Relaxed surfaces of Zr2ThO6 (P-1)

Miller indices refer to the conventional cell with roughly a = 7.6 Å, b = 7.6 Å, c = 17.9 Å, alpha = 91.4°, beta = 92.2°, gamma = 63.2°. A slab's termination, or an adsorbate's site, needn't be the most stable one. Unless it was free, the lattice is the bulk crystal's, which may come from another functional.

A (001) slab with F added as an adsorbate (1 F, 48 O, 8 Th and 16 Zr atoms, net moment 1 μB), relaxed in r2SCAN with the first 57 atoms held:
73
Lattice="7.518 0 0 3.3985 6.8733 0 0 0 31.947" pbc="T T F"
O 5.91 6.181 6.626
O 4.179 2.938 6.657
O 7.968 2.895 6.703
O 9.655 6.229 6.651
Th 4.34 0.483 7.443
Th 6.015 4.009 7.429
Th 0.535 0.56 7.536
Th 2.278 3.987 7.503
O 2.472 1.499 8.215
O 6.098 1.694 8.253
O 7.861 5.178 8.51
O 4.009 5.317 8.522
O 2.499 3.515 9.715
O 5.851 3.885 9.721
O 4.366 0.661 9.95
O 8.018 1.16 9.877
Zr 2.529 1.594 10.385
Zr 6.168 1.938 10.429
Zr 3.982 4.772 10.614
Zr 7.558 5.243 10.657
O 5.668 6.191 11.006
O 9.618 5.598 11.077
O 4.217 2.85 11.466
O 7.476 3.392 11.552
O 6.415 1.127 12.303
O 2.031 1.643 12.424
O 7.618 5.987 12.661
O 4.035 5.185 12.789
Zr 9.674 6.162 13.133
Zr 5.705 6.566 13.223
Zr 7.685 2.501 13.415
Zr 3.71 2.933 13.513
O 9.341 3.913 13.829
O 5.77 3.104 13.953
O 0.428 0.537 14.251
O 3.539 1.12 14.398
O 6.017 5.665 15.049
O 9.128 6.249 15.196
O 3.786 3.682 15.494
O 7.733 2.873 15.618
Zr 5.846 3.853 15.934
Zr 9.389 4.285 16.032
Zr 3.851 0.22 16.224
Zr 7.399 0.624 16.314
O 5.521 1.601 16.658
O 1.938 0.798 16.786
O 7.524 5.143 17.023
O 3.14 5.659 17.144
O 2.079 3.394 17.895
O 5.339 3.936 17.981
O 3.887 0.595 18.441
O 7.455 1.187 18.37
Zr 1.997 1.543 18.79
Zr 5.574 2.013 18.833
Zr 3.387 4.848 19.018
Zr 7.026 5.192 19.062
O 5.19 6.125 19.497
O 9.046 5.621 19.539
O 3.681 2.886 19.736
O 7.111 3.264 19.746
O 5.59 1.498 20.882
O 1.648 1.568 20.893
O 3.513 5.085 21.169
O 7.013 5.211 21.213
Th 8.996 6.206 21.828
Th 7.298 2.735 22.047
Th 3.499 2.752 22.07
Th 5.195 6.348 22.071
O 9.071 4.061 22.59
O 3.769 0.505 22.67
O 7.254 0.446 22.782
O 5.371 3.776 22.836
F 1.729 1.756 23.504

A (001) slab with F added as an adsorbate (1 F, 48 O, 8 Th and 16 Zr atoms, net moment 1 μB), relaxed in r2SCAN with the first 57 atoms held:
73
Lattice="7.518 0 0 3.3985 6.8733 0 0 0 31.947" pbc="T T F"
O 5.91 6.181 6.626
O 4.179 2.938 6.657
O 7.968 2.895 6.703
O 9.655 6.229 6.651
Th 4.34 0.483 7.443
Th 6.015 4.009 7.429
Th 0.535 0.56 7.536
Th 2.278 3.987 7.503
O 2.472 1.499 8.215
O 6.098 1.694 8.253
O 7.861 5.178 8.51
O 4.009 5.317 8.522
O 2.499 3.515 9.715
O 5.851 3.885 9.721
O 4.366 0.661 9.95
O 8.018 1.16 9.877
Zr 2.529 1.594 10.385
Zr 6.168 1.938 10.429
Zr 3.982 4.772 10.614
Zr 7.558 5.243 10.657
O 5.668 6.191 11.006
O 9.618 5.598 11.077
O 4.217 2.85 11.466
O 7.476 3.392 11.552
O 6.415 1.127 12.303
O 2.031 1.643 12.424
O 7.618 5.987 12.661
O 4.035 5.185 12.789
Zr 9.674 6.162 13.133
Zr 5.705 6.566 13.223
Zr 7.685 2.501 13.415
Zr 3.71 2.933 13.513
O 9.341 3.913 13.829
O 5.77 3.104 13.953
O 0.428 0.537 14.251
O 3.539 1.12 14.398
O 6.017 5.665 15.049
O 9.128 6.249 15.196
O 3.786 3.682 15.494
O 7.733 2.873 15.618
Zr 5.846 3.853 15.934
Zr 9.389 4.285 16.032
Zr 3.851 0.22 16.224
Zr 7.399 0.624 16.314
O 5.521 1.601 16.658
O 1.938 0.798 16.786
O 7.524 5.143 17.023
O 3.14 5.659 17.144
O 2.079 3.394 17.895
O 5.339 3.936 17.981
O 3.887 0.595 18.441
O 7.455 1.187 18.37
Zr 1.997 1.543 18.79
Zr 5.574 2.013 18.833
Zr 3.387 4.848 19.018
Zr 7.026 5.192 19.062
O 5.19 6.125 19.497
O 9.056 5.624 19.549
O 3.715 2.877 19.687
O 7.183 3.217 19.675
O 5.594 1.432 20.838
O 1.705 1.581 20.935
O 3.473 5.023 21.19
O 7.078 5.122 21.201
Th 9.036 6.146 21.892
Th 3.548 2.691 21.982
Th 7.318 2.672 21.972
Th 5.227 6.158 22.275
O 3.77 0.513 22.692
O 5.413 3.679 22.705
O 9.116 3.828 22.718
O 7.337 0.5 22.753
F 5.153 5.985 24.393

A (001) slab with F added as an adsorbate (1 F, 48 O, 8 Th and 16 Zr atoms, net moment 1 μB), relaxed in HSE06+D4 with the first 57 atoms held:
73
Lattice="7.518 0 0 3.3985 6.8733 0 0 0 31.947" pbc="T T F"
O 5.91 6.181 6.626
O 4.179 2.938 6.657
O 7.968 2.895 6.703
O 9.655 6.229 6.651
Th 4.34 0.483 7.443
Th 6.015 4.009 7.429
Th 0.535 0.56 7.536
Th 2.278 3.987 7.503
O 2.472 1.499 8.215
O 6.098 1.694 8.253
O 7.861 5.178 8.51
O 4.009 5.317 8.522
O 2.499 3.515 9.715
O 5.851 3.885 9.721
O 4.366 0.661 9.95
O 8.018 1.16 9.877
Zr 2.529 1.594 10.385
Zr 6.168 1.938 10.429
Zr 3.982 4.772 10.614
Zr 7.558 5.243 10.657
O 5.668 6.191 11.006
O 9.618 5.598 11.077
O 4.217 2.85 11.466
O 7.476 3.392 11.552
O 6.415 1.127 12.303
O 2.031 1.643 12.424
O 7.618 5.987 12.661
O 4.035 5.185 12.789
Zr 9.674 6.162 13.133
Zr 5.705 6.566 13.223
Zr 7.685 2.501 13.415
Zr 3.71 2.933 13.513
O 9.341 3.913 13.829
O 5.77 3.104 13.953
O 0.428 0.537 14.251
O 3.539 1.12 14.398
O 6.017 5.665 15.049
O 9.128 6.249 15.196
O 3.786 3.682 15.494
O 7.733 2.873 15.618
Zr 5.846 3.853 15.934
Zr 9.389 4.285 16.032
Zr 3.851 0.22 16.224
Zr 7.399 0.624 16.314
O 5.521 1.601 16.658
O 1.938 0.798 16.786
O 7.524 5.143 17.023
O 3.14 5.659 17.144
O 2.079 3.394 17.895
O 5.339 3.936 17.981
O 3.887 0.595 18.441
O 7.455 1.187 18.37
Zr 1.997 1.543 18.79
Zr 5.574 2.013 18.833
Zr 3.387 4.848 19.018
Zr 7.026 5.192 19.062
O 5.19 6.125 19.497
O 9.047 5.622 19.534
O 7.272 3.156 19.608
O 3.725 2.87 19.662
O 5.625 1.431 20.796
O 1.708 1.565 20.898
O 3.468 4.988 21.145
O 7.067 4.985 21.119
Th 9.036 6.099 21.841
Th 3.554 2.657 21.941
Th 7.327 2.617 21.979
Th 5.231 6.114 22.19
O 3.78 0.447 22.566
O 7.351 0.443 22.68
O 5.404 3.618 22.666
O 9.122 3.783 22.674
F 5.204 5.982 24.305

A (001) slab (48 O, 8 Th and 16 Zr atoms), relaxed in HSE06+D4 with the first 57 atoms held:
72
Lattice="7.518 0 0 3.3985 6.8733 0 0 0 31.947" pbc="T T F"
O 5.91 6.181 6.626
O 4.179 2.938 6.657
O 7.968 2.895 6.703
O 9.655 6.229 6.651
Th 4.34 0.483 7.443
Th 6.015 4.009 7.429
Th 0.535 0.56 7.536
Th 2.278 3.987 7.503
O 2.472 1.499 8.215
O 6.098 1.694 8.253
O 7.861 5.178 8.51
O 4.009 5.317 8.522
O 2.499 3.515 9.715
O 5.851 3.885 9.721
O 4.366 0.661 9.95
O 8.018 1.16 9.877
Zr 2.529 1.594 10.385
Zr 6.168 1.938 10.429
Zr 3.982 4.772 10.614
Zr 7.558 5.243 10.657
O 5.668 6.191 11.006
O 9.618 5.598 11.077
O 4.217 2.85 11.466
O 7.476 3.392 11.552
O 6.415 1.127 12.303
O 2.031 1.643 12.424
O 7.618 5.987 12.661
O 4.035 5.185 12.789
Zr 9.674 6.162 13.133
Zr 5.705 6.566 13.223
Zr 7.685 2.501 13.415
Zr 3.71 2.933 13.513
O 9.341 3.913 13.829
O 5.77 3.104 13.953
O 0.428 0.537 14.251
O 3.539 1.12 14.398
O 6.017 5.665 15.049
O 9.128 6.249 15.196
O 3.786 3.682 15.494
O 7.733 2.873 15.618
Zr 5.846 3.853 15.934
Zr 9.389 4.285 16.032
Zr 3.851 0.22 16.224
Zr 7.399 0.624 16.314
O 5.521 1.601 16.658
O 1.938 0.798 16.786
O 7.524 5.143 17.023
O 3.14 5.659 17.144
O 2.079 3.394 17.895
O 5.339 3.936 17.981
O 3.887 0.595 18.441
O 7.455 1.187 18.37
Zr 1.997 1.543 18.79
Zr 5.574 2.013 18.833
Zr 3.387 4.848 19.018
Zr 7.026 5.192 19.062
O 5.19 6.125 19.497
O 9.052 5.616 19.56
O 3.707 2.903 19.711
O 7.046 3.275 19.719
O 5.549 1.467 20.891
O 1.696 1.611 20.902
O 3.455 5.094 21.159
O 7.084 5.29 21.199
Th 7.276 2.798 21.902
Th 9.022 6.226 21.855
Th 5.214 6.312 21.944
Th 3.539 2.777 21.978
O 7.419 0.555 22.732
O 5.375 3.837 22.729
O 9.104 3.886 22.683
O 3.638 0.61 22.758
